Relaxed surfaces of Pd7Se2 (P21/c)

Miller indices refer to the conventional cell with roughly a = 5.5 Å, b = 5.4 Å, c = 9.4 Å, beta = 93.6°. A slab's termination, or an adsorbate's site, needn't be the most stable one. Unless it was free, the lattice is the bulk crystal's, which may come from another functional.

A (012) slab with OH added as an adsorbate (1 H, 1 O, 84 Pd and 24 Se atoms), relaxed in RPBE with the first 58 atoms held:
110
Lattice="11.3495 0 0 -0.5872 14.5849 0 0 0 24.8733" pbc="T T F"
Pd -0.422 14.178 6.004
Pd 5.253 14.178 6.004
Pd 1.547 12.212 6.385
Pd 7.221 12.212 6.385
Pd 2.958 9.381 6.734
Pd 8.633 9.381 6.734
Se 0.242 3.012 6.809
Se 5.917 3.012 6.809
Pd -0.216 7.773 6.769
Pd 5.459 7.773 6.769
Pd 2.106 1.386 6.905
Pd 7.78 1.386 6.905
Se 0.58 10.066 7.084
Se 6.255 10.066 7.084
Se 3.534 6.249 7.158
Se 9.209 6.249 7.158
Se 3.093 13.925 7.16
Se 8.768 13.925 7.16
Pd 1.184 5.154 7.46
Pd 6.859 5.154 7.46
Pd 4.434 11.807 7.453
Pd 10.109 11.807 7.453
Pd 3.56 3.757 7.629
Pd 9.235 3.757 7.629
Pd 4.878 1.227 8.225
Pd 10.553 1.227 8.225
Pd 0.634 13.834 8.543
Pd 6.308 13.834 8.543
Pd 2.113 7.582 8.65
Pd 7.788 7.582 8.65
Pd 4.637 9.229 9
Pd 10.312 9.229 9
Pd 2.092 11.019 8.963
Pd 7.767 11.019 8.963
Pd 5.088 6.4 9.246
Pd 10.762 6.4 9.246
Pd -0.062 3.657 9.509
Pd 5.612 3.657 9.509
Pd 2.283 1.721 9.616
Pd 7.958 1.721 9.616
Pd 2.511 5.041 9.985
Pd 8.186 5.041 9.985
Pd 3.158 13.566 10.061
Pd 8.833 13.566 10.061
Pd -0.356 11.721 10.191
Pd 5.319 11.721 10.191
Pd 1.048 9.24 10.83
Pd 6.723 9.24 10.83
Se 0.737 13.841 10.947
Se 6.412 13.841 10.947
Se 3.47 10.153 10.995
Se 9.145 10.153 10.995
Pd 5.381 1.154 11.055
Pd 11.056 1.154 11.055
Se 1.031 6.739 11.116
Se 6.705 6.739 11.116
Se 3.763 3.051 11.163
Se 9.438 3.051 11.163
Pd 3.514 7.671 11.273
Pd 9.205 7.686 11.267
Pd 10.544 5.211 11.919
Pd 4.854 5.168 11.965
Pd 1.96 11.879 12.038
Pd 7.622 11.867 12.049
Pd 7.018 3.245 12.125
Pd 1.315 3.277 12.085
Pd 8.451 0.559 12.518
Pd 2.778 0.509 12.603
Pd 4.503 13.2 12.581
Pd 10.148 13.241 12.617
Pd 5.221 10.471 12.93
Pd 10.893 10.483 12.918
Pd 0.08 7.657 13.118
Pd 5.68 7.652 13.093
Pd 2.405 9.343 13.371
Pd 8.049 9.282 13.367
Pd 3.719 3.109 13.616
Pd 9.544 3.192 13.571
Pd 2.985 6.453 13.73
Pd 8.801 6.489 13.739
Pd 0.178 1.113 13.753
Pd 5.758 1.109 13.76
Pd 0.906 12.966 14.438
Pd 6.525 12.899 14.526
Se 1.057 3.298 14.576
Se 6.708 3.345 14.611
Pd 3.429 11.629 14.747
Pd 9.025 11.555 14.707
Se 8.911 14.014 14.736
Se 3.357 14.086 14.7
Pd 5.421 5.443 14.941
Pd -0.149 5.428 14.951
Se 0.936 10.47 15.035
Se 6.592 10.391 15.056
Pd 4.489 8.874 15.207
Pd 10.19 8.901 15.191
Pd 8.162 1.435 15.315
Pd 2.508 1.442 15.547
Pd 7.138 7.759 15.577
Pd 1.486 7.874 15.616
Pd 2.716 4.55 15.833
Pd 8.433 4.564 15.781
Pd 4.937 2.728 16.098
Pd 10.594 2.723 16.092
Se 3.67 6.796 16.213
Se 9.402 6.809 16.202
Pd 5.708 0.021 16.286
Pd 10.669 14.557 16.251
O 1.634 0.444 17.353
H 1.435 1.171 17.967

A (012) slab with OH added as an adsorbate (1 H, 1 O, 84 Pd and 24 Se atoms), relaxed in RPBE with the first 50 atoms held:
110
Lattice="11.3495 0 0 -0.5872 14.5849 0 0 0 24.8733" pbc="T T F"
Pd 0.023 0.085 6.068
Pd 5.698 0.085 6.068
Pd 4.915 2.769 6.27
Pd 10.59 2.769 6.27
Se 3.681 6.842 6.261
Se 9.356 6.842 6.261
Pd 2.703 4.569 6.547
Pd 8.378 4.569 6.547
Pd 1.397 7.716 6.792
Pd 7.072 7.716 6.792
Pd 2.49 1.417 7.031
Pd 8.165 1.417 7.031
Pd 4.503 8.989 7.118
Pd 10.178 8.989 7.118
Se 0.847 10.591 7.399
Se 6.522 10.591 7.399
Pd 5.441 5.434 7.489
Pd 11.115 5.434 7.489
Pd 3.394 11.647 7.606
Pd 9.068 11.647 7.606
Se 3.369 14.11 7.644
Se 9.043 14.11 7.644
Se 1.042 3.323 7.792
Se 6.717 3.323 7.792
Pd 0.955 13.094 7.869
Pd 6.629 13.094 7.869
Pd 0.088 1.147 8.621
Pd 5.762 1.147 8.621
Pd 2.99 6.414 8.672
Pd 8.664 6.414 8.672
Pd 3.78 3.208 8.784
Pd 9.455 3.208 8.784
Pd 2.327 9.309 8.919
Pd 8.001 9.309 8.919
Pd -0.062 7.749 9.246
Pd 5.612 7.749 9.246
Pd 5.088 10.492 9.509
Pd 10.762 10.492 9.509
Pd 4.563 13.235 9.772
Pd 10.238 13.235 9.772
Pd 2.804 0.586 9.879
Pd 8.479 0.586 9.879
Pd 1.989 11.852 10.248
Pd 7.664 11.852 10.248
Pd 1.342 3.326 10.324
Pd 7.017 3.326 10.324
Pd 4.856 5.172 10.454
Pd 10.531 5.172 10.454
Pd 3.452 7.652 11.093
Pd 9.127 7.652 11.093
Se 1.26 6.496 10.897
Se 6.926 6.538 10.877
Se 3.915 3.042 11.229
Se 9.442 3.084 11.257
Se 3.402 10.12 11.28
Se 0.754 13.807 11.268
Se 9.089 10.15 11.436
Se 6.444 13.766 11.351
Pd 5.325 1.035 11.544
Pd 10.988 1.148 11.456
Pd 6.635 9.022 11.544
Pd 0.955 9.001 11.566
Pd 5.131 11.753 12.139
Pd 10.842 11.813 12.148
Pd 2.352 1.673 12.445
Pd 2.611 4.807 12.438
Pd 8.241 5.009 12.4
Pd 7.92 1.697 12.542
Pd 8.704 13.739 12.828
Pd -0.018 3.681 12.892
Pd -0.223 6.632 12.88
Pd 5.451 6.582 12.869
Pd 5.698 3.671 12.967
Pd 2.064 11.122 13.049
Pd 4.502 9.242 13.32
Pd 3.089 13.741 13.334
Pd 7.577 10.87 13.433
Pd 10.375 9.435 13.495
Pd 0.252 14.168 13.606
Pd 2.485 7.258 13.672
Pd 8.206 7.513 13.736
Pd 5.882 13.902 13.736
Pd 10.168 1.638 14.343
Pd 4.52 1.612 14.421
Pd 9.685 5.131 14.808
Pd 3.989 4.983 14.949
Pd 4.225 11.528 14.885
Pd 9.887 12.01 14.853
Pd 1.686 2.287 15.003
Pd 1.145 5.164 15.02
Pd 6.853 5.437 15.02
Pd 7.348 1.482 15.211
Pd 2.164 9.41 15.316
Se 6.105 9.939 15.284
Se 8.541 14.134 15.331
Se 2.698 0.031 15.514
Pd 4.913 7.639 15.461
Pd 1.452 12.191 15.459
Se 5.768 3.338 15.624
Pd -0.284 7.68 15.563
Pd 8.63 9.467 15.75
Pd 6.975 12.239 15.81
Se 11.021 3.37 15.877
Se -0.11 10.228 15.922
Se 2.601 6.905 16.089
Se 8.632 6.959 16.095
Pd 4.378 13.94 16.15
Pd -0.42 14.421 16.185
O 5.904 13.219 17.453
H 5.511 12.481 17.951

A (012) slab with OH added as an adsorbate (1 H, 1 O, 84 Pd and 24 Se atoms), relaxed in RPBE with the first 50 atoms held:
110
Lattice="11.3495 0 0 -0.5872 14.5849 0 0 0 24.8733" pbc="T T F"
Pd 0.023 0.085 6.068
Pd 5.698 0.085 6.068
Pd 4.915 2.769 6.27
Pd 10.59 2.769 6.27
Se 3.681 6.842 6.261
Se 9.356 6.842 6.261
Pd 2.703 4.569 6.547
Pd 8.378 4.569 6.547
Pd 1.397 7.716 6.792
Pd 7.072 7.716 6.792
Pd 2.49 1.417 7.031
Pd 8.165 1.417 7.031
Pd 4.503 8.989 7.118
Pd 10.178 8.989 7.118
Se 0.847 10.591 7.399
Se 6.522 10.591 7.399
Pd 5.441 5.434 7.489
Pd 11.115 5.434 7.489
Pd 3.394 11.647 7.606
Pd 9.068 11.647 7.606
Se 3.369 14.11 7.644
Se 9.043 14.11 7.644
Se 1.042 3.323 7.792
Se 6.717 3.323 7.792
Pd 0.955 13.094 7.869
Pd 6.629 13.094 7.869
Pd 0.088 1.147 8.621
Pd 5.762 1.147 8.621
Pd 2.99 6.414 8.672
Pd 8.664 6.414 8.672
Pd 3.78 3.208 8.784
Pd 9.455 3.208 8.784
Pd 2.327 9.309 8.919
Pd 8.001 9.309 8.919
Pd -0.062 7.749 9.246
Pd 5.612 7.749 9.246
Pd 5.088 10.492 9.509
Pd 10.762 10.492 9.509
Pd 4.563 13.235 9.772
Pd 10.238 13.235 9.772
Pd 2.804 0.586 9.879
Pd 8.479 0.586 9.879
Pd 1.989 11.852 10.248
Pd 7.664 11.852 10.248
Pd 1.342 3.326 10.324
Pd 7.017 3.326 10.324
Pd 4.856 5.172 10.454
Pd 10.531 5.172 10.454
Pd 3.452 7.652 11.093
Pd 9.127 7.652 11.093
Se 7.056 6.365 10.671
Se 1.011 6.676 11.236
Se 3.694 3.1 11.253
Se 9.481 3.112 11.278
Se 3.449 10.114 11.271
Se 0.764 13.811 11.304
Pd 5.286 1.165 11.443
Pd 10.992 1.154 11.437
Se 9.056 10.181 11.387
Se 6.397 13.859 11.393
Pd 6.695 9.181 11.524
Pd 0.928 9.119 11.557
Pd -0.34 11.686 12.106
Pd 5.304 11.733 12.141
Pd 2.645 5.14 12.364
Pd 8.791 13.494 12.41
Pd 7.926 1.596 12.483
Pd 8.206 4.96 12.485
Pd 2.37 1.44 12.555
Pd 5.665 6.711 12.681
Pd 0.274 3.581 12.946
Pd 5.519 3.781 12.944
Pd 3.347 13.626 12.878
Pd 2.204 11.063 13.132
Pd 10.695 6.514 13.155
Pd 4.531 9.287 13.296
Pd 10.202 9.302 13.361
Pd 7.677 10.998 13.55
Pd 0.043 14.033 13.638
Pd 2.24 7.667 13.658
Pd 6.32 13.866 13.934
Pd 7.63 8.139 14.033
Pd 5.017 1.337 14.328
Pd 10.208 1.599 14.277
Pd 2.953 3.283 14.516
Pd 4.132 5.714 14.758
Pd 10.132 11.885 14.817
Se 8.747 13.977 14.817
Pd 7.559 2.732 14.871
Pd 9.748 4.375 14.926
Pd 1.171 5.445 15.022
Pd 6.989 5.57 14.968
Pd 4.566 11.593 14.961
Se 9.276 6.764 15.31
Se 3.316 13.924 15.317
Pd 1.995 0.895 15.444
Se 0.58 3.031 15.478
Se 5.378 3.638 15.504
Pd 1.502 12.325 15.459
Pd 0.103 8.1 15.556
Pd 5.102 8.073 15.593
Pd 2.488 9.688 15.581
Se 6.54 10.047 15.563
Pd 9.067 9.541 15.98
Se 2.674 7.235 16.116
Pd 7.548 12.195 16.121
Se 0.119 10.46 16.412
Pd 5.257 13.839 16.62
O 6.965 13.457 17.802
H 6.715 12.869 18.534

A (012) slab with OH added as an adsorbate (1 H, 1 O, 84 Pd and 24 Se atoms), relaxed in RPBE with the first 58 atoms held:
110
Lattice="11.3495 0 0 -0.5872 14.5849 0 0 0 24.8733" pbc="T T F"
Pd -0.422 14.178 6.004
Pd 5.253 14.178 6.004
Pd 1.547 12.212 6.385
Pd 7.221 12.212 6.385
Pd 2.958 9.381 6.734
Pd 8.633 9.381 6.734
Se 0.242 3.012 6.809
Se 5.917 3.012 6.809
Pd -0.216 7.773 6.769
Pd 5.459 7.773 6.769
Pd 2.106 1.386 6.905
Pd 7.78 1.386 6.905
Se 0.58 10.066 7.084
Se 6.255 10.066 7.084
Se 3.534 6.249 7.158
Se 9.209 6.249 7.158
Se 3.093 13.925 7.16
Se 8.768 13.925 7.16
Pd 1.184 5.154 7.46
Pd 6.859 5.154 7.46
Pd 4.434 11.807 7.453
Pd 10.109 11.807 7.453
Pd 3.56 3.757 7.629
Pd 9.235 3.757 7.629
Pd 4.878 1.227 8.225
Pd 10.553 1.227 8.225
Pd 0.634 13.834 8.543
Pd 6.308 13.834 8.543
Pd 2.113 7.582 8.65
Pd 7.788 7.582 8.65
Pd 4.637 9.229 9
Pd 10.312 9.229 9
Pd 2.092 11.019 8.963
Pd 7.767 11.019 8.963
Pd 5.088 6.4 9.246
Pd 10.762 6.4 9.246
Pd -0.062 3.657 9.509
Pd 5.612 3.657 9.509
Pd 2.283 1.721 9.616
Pd 7.958 1.721 9.616
Pd 2.511 5.041 9.985
Pd 8.186 5.041 9.985
Pd 3.158 13.566 10.061
Pd 8.833 13.566 10.061
Pd -0.356 11.721 10.191
Pd 5.319 11.721 10.191
Pd 1.048 9.24 10.83
Pd 6.723 9.24 10.83
Se 0.737 13.841 10.947
Se 6.412 13.841 10.947
Se 3.47 10.153 10.995
Se 9.145 10.153 10.995
Pd 5.381 1.154 11.055
Pd 11.056 1.154 11.055
Se 1.031 6.739 11.116
Se 6.705 6.739 11.116
Se 3.763 3.051 11.163
Se 9.438 3.051 11.163
Pd 3.559 7.657 11.186
Pd 9.139 7.612 11.299
Pd 6.967 3.203 12.023
Pd 4.92 5.178 11.955
Pd 10.562 5.198 12.028
Pd 1.442 3.311 12.114
Pd 1.898 11.892 12.05
Pd 7.621 11.954 12.075
Pd 8.435 0.625 12.419
Pd 2.794 0.679 12.439
Pd 4.373 13.199 12.589
Pd 10.155 13.303 12.635
Pd 2.393 5.888 13.034
Pd -0.018 7.743 13.042
Pd 5.658 7.765 13.029
Pd -0.406 10.524 13.043
Pd 5.218 10.522 13.027
Pd 7.708 5.662 13.239
Pd 2.513 9.209 13.268
Pd 8.132 9.429 13.305
Pd 4.055 3.183 13.645
Pd 9.268 3.248 13.623
Pd 5.831 1.027 13.652
Pd 0.092 1.325 13.739
Se 0.41 3.846 14.341
Pd 1.107 13.495 14.333
Pd 6.672 13.276 14.382
Pd 3.078 11.537 14.632
Pd 8.909 11.706 14.681
Pd 6.621 3.283 14.81
Pd 5.219 5.672 14.863
Pd 10.616 5.927 15.015
Se 1.005 9.957 15.07
Se 6.571 10.16 15.087
Se 4.277 13.642 15.101
Pd 8.865 0.836 15.221
Pd 10.085 8.832 15.207
Se 10.13 13.838 15.165
Pd 1.704 7.477 15.319
Pd 4.425 8.663 15.257
Pd 3.466 0.955 15.377
Pd 7.315 7.724 15.364
Pd 2.467 4.69 15.535
Pd 8.119 5.117 16.04
Pd 10.226 3.126 16.201
Pd 6.293 0.799 16.319
Pd 0.733 0.912 16.335
O 2.32 2.456 16.542
Se 3.698 6.634 16.483
Se 7.874 2.667 16.848
Se 9.255 7.148 16.761
H 2.758 2.475 17.412

A (012) slab with OH added as an adsorbate (1 H, 1 O, 84 Pd and 24 Se atoms), relaxed in RPBE with the first 58 atoms held:
110
Lattice="11.3495 0 0 -0.5872 14.5849 0 0 0 24.8733" pbc="T T F"
Pd -0.422 14.178 6.004
Pd 5.253 14.178 6.004
Pd 1.547 12.212 6.385
Pd 7.221 12.212 6.385
Pd 2.958 9.381 6.734
Pd 8.633 9.381 6.734
Se 0.242 3.012 6.809
Se 5.917 3.012 6.809
Pd -0.216 7.773 6.769
Pd 5.459 7.773 6.769
Pd 2.106 1.386 6.905
Pd 7.78 1.386 6.905
Se 0.58 10.066 7.084
Se 6.255 10.066 7.084
Se 3.534 6.249 7.158
Se 9.209 6.249 7.158
Se 3.093 13.925 7.16
Se 8.768 13.925 7.16
Pd 1.184 5.154 7.46
Pd 6.859 5.154 7.46
Pd 4.434 11.807 7.453
Pd 10.109 11.807 7.453
Pd 3.56 3.757 7.629
Pd 9.235 3.757 7.629
Pd 4.878 1.227 8.225
Pd 10.553 1.227 8.225
Pd 0.634 13.834 8.543
Pd 6.308 13.834 8.543
Pd 2.113 7.582 8.65
Pd 7.788 7.582 8.65
Pd 4.637 9.229 9
Pd 10.312 9.229 9
Pd 2.092 11.019 8.963
Pd 7.767 11.019 8.963
Pd 5.088 6.4 9.246
Pd 10.762 6.4 9.246
Pd -0.062 3.657 9.509
Pd 5.612 3.657 9.509
Pd 2.283 1.721 9.616
Pd 7.958 1.721 9.616
Pd 2.511 5.041 9.985
Pd 8.186 5.041 9.985
Pd 3.158 13.566 10.061
Pd 8.833 13.566 10.061
Pd -0.356 11.721 10.191
Pd 5.319 11.721 10.191
Pd 1.048 9.24 10.83
Pd 6.723 9.24 10.83
Se 0.737 13.841 10.947
Se 6.412 13.841 10.947
Se 3.47 10.153 10.995
Se 9.145 10.153 10.995
Pd 5.381 1.154 11.055
Pd 11.056 1.154 11.055
Se 1.031 6.739 11.116
Se 6.705 6.739 11.116
Se 3.763 3.051 11.163
Se 9.438 3.051 11.163
Pd 9.172 7.601 11.266
Pd 3.543 7.666 11.304
Pd 6.953 3.227 11.996
Pd 10.562 5.184 12.015
Pd 2.013 11.883 12.013
Pd 7.616 11.951 12.038
Pd 1.35 3.188 12.179
Pd 4.896 5.147 12.161
Pd 8.539 0.609 12.331
Pd 2.608 0.553 12.589
Pd 4.375 13.321 12.624
Pd 10.121 13.292 12.595
Pd -0.392 10.592 12.949
Pd 2.251 5.777 12.985
Pd 0.02 7.81 13.033
Pd 5.746 7.804 13.047
Pd 5.288 10.563 12.993
Pd 7.806 5.699 13.154
Pd 8.228 9.375 13.25
Pd 2.476 9.401 13.38
Pd 6.141 0.956 13.639
Pd 4.079 2.763 13.603
Pd 9.216 3.199 13.588
Pd -0.001 1.178 13.857
Pd 1 13.026 14.336
Se 1.012 3.952 14.524
Pd 6.566 13.063 14.457
Pd 8.92 11.665 14.612
Pd 6.504 3.39 14.806
Pd 3.438 11.685 14.759
Pd 10.909 5.898 14.962
Se 1.034 10.542 15.006
Pd 3.874 0.061 15.066
Pd 8.793 0.786 15.102
Pd 5.655 5.968 15.089
Se 6.708 10.218 15.063
Se 10.077 13.756 15.128
Pd 1.939 7.434 15.228
Pd 4.538 8.82 15.241
Pd 10.329 8.975 15.231
Pd 3.219 4.759 15.349
Pd 7.663 7.812 15.366
Pd 2.019 2.104 15.564
Pd 8.371 5.116 15.862
Pd 10.505 3.097 15.971
Se 4.859 13.16 16.165
Pd 6.331 0.906 16.317
Se 3.905 6.836 16.529
Se 8.095 2.717 16.625
Se 9.603 7.115 16.666
O 2.722 0.56 16.801
H 1.447 14.459 16.874

A (012) slab (84 Pd and 24 Se atoms), relaxed in RPBE with the first 58 atoms held:
108
Lattice="11.3495 0 0 -0.5872 14.5849 0 0 0 24.8733" pbc="T T F"
Pd -0.422 14.178 6.004
Pd 5.253 14.178 6.004
Pd 1.547 12.212 6.385
Pd 7.221 12.212 6.385
Pd 2.958 9.381 6.734
Pd 8.633 9.381 6.734
Se 0.242 3.012 6.809
Se 5.917 3.012 6.809
Pd -0.216 7.773 6.769
Pd 5.459 7.773 6.769
Pd 2.106 1.386 6.905
Pd 7.78 1.386 6.905
Se 0.58 10.066 7.084
Se 6.255 10.066 7.084
Se 3.534 6.249 7.158
Se 9.209 6.249 7.158
Se 3.093 13.925 7.16
Se 8.768 13.925 7.16
Pd 1.184 5.154 7.46
Pd 6.859 5.154 7.46
Pd 4.434 11.807 7.453
Pd 10.109 11.807 7.453
Pd 3.56 3.757 7.629
Pd 9.235 3.757 7.629
Pd 4.878 1.227 8.225
Pd 10.553 1.227 8.225
Pd 0.634 13.834 8.543
Pd 6.308 13.834 8.543
Pd 2.113 7.582 8.65
Pd 7.788 7.582 8.65
Pd 4.637 9.229 9
Pd 10.312 9.229 9
Pd 2.092 11.019 8.963
Pd 7.767 11.019 8.963
Pd 5.088 6.4 9.246
Pd 10.762 6.4 9.246
Pd -0.062 3.657 9.509
Pd 5.612 3.657 9.509
Pd 2.283 1.721 9.616
Pd 7.958 1.721 9.616
Pd 2.511 5.041 9.985
Pd 8.186 5.041 9.985
Pd 3.158 13.566 10.061
Pd 8.833 13.566 10.061
Pd -0.356 11.721 10.191
Pd 5.319 11.721 10.191
Pd 1.048 9.24 10.83
Pd 6.723 9.24 10.83
Se 0.737 13.841 10.947
Se 6.412 13.841 10.947
Se 3.47 10.153 10.995
Se 9.145 10.153 10.995
Pd 5.381 1.154 11.055
Pd 11.056 1.154 11.055
Se 1.031 6.739 11.116
Se 6.705 6.739 11.116
Se 3.763 3.051 11.163
Se 9.438 3.051 11.163
Pd 9.161 7.636 11.244
Pd 3.547 7.624 11.263
Pd 10.524 5.237 11.916
Pd 1.31 3.364 12.005
Pd 4.962 5.068 12.087
Pd 1.893 11.938 12.065
Pd 7.666 11.907 12.055
Pd 2.8 0.768 12.25
Pd 7.043 3.069 12.179
Pd 8.56 0.589 12.349
Pd 10.224 13.258 12.52
Pd 4.437 13.248 12.572
Pd 7.832 5.649 13.045
Pd 10.902 10.537 12.955
Pd 2.227 5.805 13.082
Pd -0.056 7.744 13.052
Pd 5.717 7.749 13.078
Pd 5.253 10.522 13.076
Pd 2.494 9.322 13.286
Pd 8.172 9.369 13.259
Pd 9.609 3.214 13.539
Pd 5.377 1.172 13.83
Pd 3.534 3.243 13.798
Pd 0.522 1.579 13.908
Pd 6.748 13.396 14.192
Pd 3.094 11.766 14.586
Pd 11.085 5.444 14.728
Pd 4.631 5.902 14.736
Pd 6.191 3.748 14.77
Pd 8.863 11.607 14.769
Pd 9.263 14.468 14.76
Pd 2.866 0.075 14.896
Pd 7.793 1.52 14.855
Pd 0.339 12.615 14.86
Se 6.605 9.909 15.106
Se 1.036 10.199 15.076
Se 4.506 13.683 15.137
Pd 10.166 8.992 15.213
Pd 7.656 7.577 15.266
Pd 4.359 8.713 15.271
Pd 1.571 7.634 15.378
Pd 8.514 4.966 15.627
Se 1.99 2.356 15.695
Pd 2.216 4.838 15.749
Pd 10.149 2.588 16.093
Se 9.865 6.862 16.314
Pd 0.59 0.417 16.535
Se 9.924 13.002 16.55
Se 3.48 6.822 16.65
Se 7.738 2.986 16.71

A (10-4) slab (70 Pd and 20 Se atoms), relaxed in r2SCAN with the first 22 atoms held:
90
Lattice="5.3719 0 0 0 23.751 0 0 0 24.2774" pbc="T T F"
Se 1.461 4.235 10.447
Se 1.225 16.11 10.447
Se 3.911 7.343 11.6
Se 4.147 19.219 11.6
Pd 4.843 0.331 11.85
Pd 3.215 12.206 11.85
Pd 1.855 8.661 11.917
Pd 0.831 20.536 11.917
Pd 2.248 1.469 12.139
Pd 0 3.223 12.139
Pd 3.124 4.978 12.138
Pd 0.438 13.344 12.139
Pd 2.686 15.099 12.139
Pd 4.934 16.853 12.138
Pd 0.529 6.116 12.427
Pd 4.541 9.661 12.361
Pd 2.157 17.991 12.427
Pd 3.517 21.537 12.361
Se 1.225 10.979 12.677
Se 1.461 22.854 12.677
Se 3.911 2.211 13.83
Se 4.147 14.087 13.83
Se 4.169 5.513 6.686
Se 3.889 17.389 6.686
Pd 2.237 2.134 7.623
Pd 0.67 6.715 7.641
Pd 0.449 14.01 7.623
Pd 2.016 18.591 7.641
Pd 4.572 10.389 7.736
Pd 3.486 22.264 7.736
Pd 5.107 3.528 7.834
Se 1.374 9.126 7.846
Pd 2.951 15.404 7.834
Se 1.312 21.001 7.846
Pd 3.439 7.635 7.858
Pd 4.619 19.51 7.858
Pd 1.73 11.599 8.028
Pd 0.956 23.474 8.028
Pd 2.477 4.752 8.201
Pd 0.209 16.627 8.201
Se 4.209 0.959 8.312
Se 3.849 12.834 8.312
Pd 2.852 9.798 9.745
Pd 5.206 21.674 9.745
Pd 0.714 1.787 9.828
Pd 4.762 5.49 9.824
Pd 5.327 8.489 9.829
Pd 1.972 13.662 9.828
Pd 3.296 17.365 9.824
Pd 2.731 20.365 9.829
Pd 3.478 2.79 10.119
Pd 2.104 6.729 10.063
Pd 5.18 11.617 10.076
Pd 4.58 14.665 10.119
Pd 0.582 18.604 10.063
Pd 2.878 23.492 10.076
Pd 1.894 3.657 14.159
Pd 2.494 6.705 14.201
Pd 4.79 11.593 14.214
Pd 0.792 15.532 14.159
Pd 0.192 18.581 14.201
Pd 3.268 23.469 14.214
Pd 4.658 4.66 14.449
Pd 2.641 9.833 14.449
Pd 3.4 16.535 14.449
Pd 0.045 21.708 14.449
Pd 0.61 0.956 14.453
Pd 0.166 8.524 14.532
Pd 2.076 12.832 14.453
Pd 2.52 20.399 14.532
Se 1.163 5.488 15.965
Se 1.523 17.363 15.965
Pd 2.895 1.695 16.077
Pd 5.163 13.57 16.077
Pd 4.416 6.723 16.25
Pd 3.642 18.599 16.25
Pd 0.265 2.918 16.444
Se 4.06 9.196 16.432
Pd 0.753 10.687 16.419
Pd 2.421 14.794 16.444
Se 3.998 21.071 16.432
Pd 1.933 22.563 16.419
Pd 1.886 7.933 16.541
Pd 0.8 19.809 16.541
Pd 3.356 11.607 16.636
Pd 4.702 23.482 16.636
Pd 3.135 4.312 16.654
Pd 4.923 16.188 16.654
Se 1.203 0.933 17.591
Se 1.483 12.809 17.591

A (012) slab (84 Pd and 24 Se atoms), relaxed in r2SCAN with the first 38 atoms held:
108
Lattice="11.191 0 0 -0.5989 14.3189 0 0 0 24.9336" pbc="T T F"
Pd 4.997 10.288 10.691
Pd 10.592 10.288 10.691
Pd 4.477 12.978 10.938
Pd 10.072 12.978 10.938
Pd 2.758 0.573 11.053
Pd 8.354 0.573 11.053
Pd 1.939 11.622 11.405
Pd 7.535 11.622 11.405
Pd 1.31 3.262 11.505
Pd 6.906 3.262 11.505
Pd 4.776 5.05 11.615
Pd 10.371 5.05 11.615
Pd 3.387 7.482 12.232
Pd 8.983 7.482 12.232
Se 3.694 2.968 12.363
Se 9.29 2.968 12.363
Se 1.003 6.594 12.415
Se 6.599 6.594 12.415
Pd 5.296 1.113 12.467
Pd 10.892 1.113 12.467
Se 3.395 9.951 12.518
Se 8.99 9.951 12.518
Se 0.704 13.577 12.571
Se 6.299 13.577 12.571
Pd 1.011 9.064 12.702
Pd 6.606 9.064 12.702
Pd -0.378 11.495 13.318
Pd 5.217 11.495 13.318
Pd 3.088 13.284 13.428
Pd 8.683 13.284 13.428
Pd 2.459 4.923 13.528
Pd 8.054 4.923 13.528
Pd 2.239 1.653 13.88
Pd 7.834 1.653 13.88
Pd -0.079 3.568 13.995
Pd 5.517 3.568 13.995
Pd 4.997 6.257 14.242
Pd 10.592 6.257 14.242
Se 1.864 2.375 6.63
Pd 0.544 0.371 7.263
Pd 4.188 3.038 7.334
Se 9.512 6.536 7.311
Pd 10.825 2.903 7.697
Se 6.526 2.86 7.938
Pd 1.964 4.365 8.093
Pd 8.382 4.39 8.065
Pd 1.364 7.412 8.23
Pd 3.01 0.782 8.349
Pd 8.381 1.282 8.355
Se 3.558 6.281 8.359
Pd 7.478 7.096 8.426
Pd 4.349 8.66 8.44
Pd 9.95 8.674 8.402
Se 4.244 13.576 8.544
Se 0.734 10.301 8.576
Se 6.346 10.397 8.624
Se 9.358 13.785 8.649
Pd 5.608 4.979 8.938
Pd 10.799 5.337 8.93
Pd 3.222 11.411 8.923
Pd 8.838 11.413 8.889
Pd 0.96 12.847 9.112
Pd 6.617 12.981 9.113
Pd 5.814 1.272 9.717
Pd 0.346 1.132 9.837
Pd 3.677 3.037 9.979
Pd 9.6 3 10.042
Pd 2.229 9.138 10.133
Pd 7.812 9.147 10.109
Pd 2.286 5.747 10.415
Pd 5.549 7.452 10.424
Pd -0.123 7.555 10.538
Pd 7.895 5.55 10.566
Pd 4.521 8.991 14.395
Pd 7.694 10.995 14.368
Pd 10.04 9.093 14.509
Pd 2.112 10.799 14.519
Pd 2.169 7.407 14.801
Pd 7.777 7.398 14.825
Pd 5.989 13.546 14.891
Pd 0.721 13.509 14.954
Pd 4.651 1.095 15.096
Pd 10.373 0.955 15.216
Pd 8.972 3.565 15.82
Pd 3.438 3.699 15.821
Pd 1.175 5.134 16.011
Pd 6.751 5.132 16.045
Pd 4.79 11.208 16.004
Pd 9.981 11.567 15.995
Se 6.231 2.76 16.284
Se 9.243 6.148 16.31
Se 0.154 2.969 16.39
Se 3.664 6.245 16.358
Pd 0.049 7.886 16.493
Pd 5.639 7.871 16.532
Pd 8.111 9.45 16.507
Pd 7.807 0.944 16.579
Pd 1.987 1.445 16.585
Se 0.84 10.265 16.574
Pd 3.033 9.133 16.704
Pd 2.433 12.18 16.841
Pd 7.206 12.156 16.869
Se 9.063 13.686 16.995
Pd 4.764 13.643 17.237
Se 6.077 10.01 17.623
Pd 0.21 13.508 17.599
Pd 4.453 1.855 17.671
Se 2.534 14.171 18.303
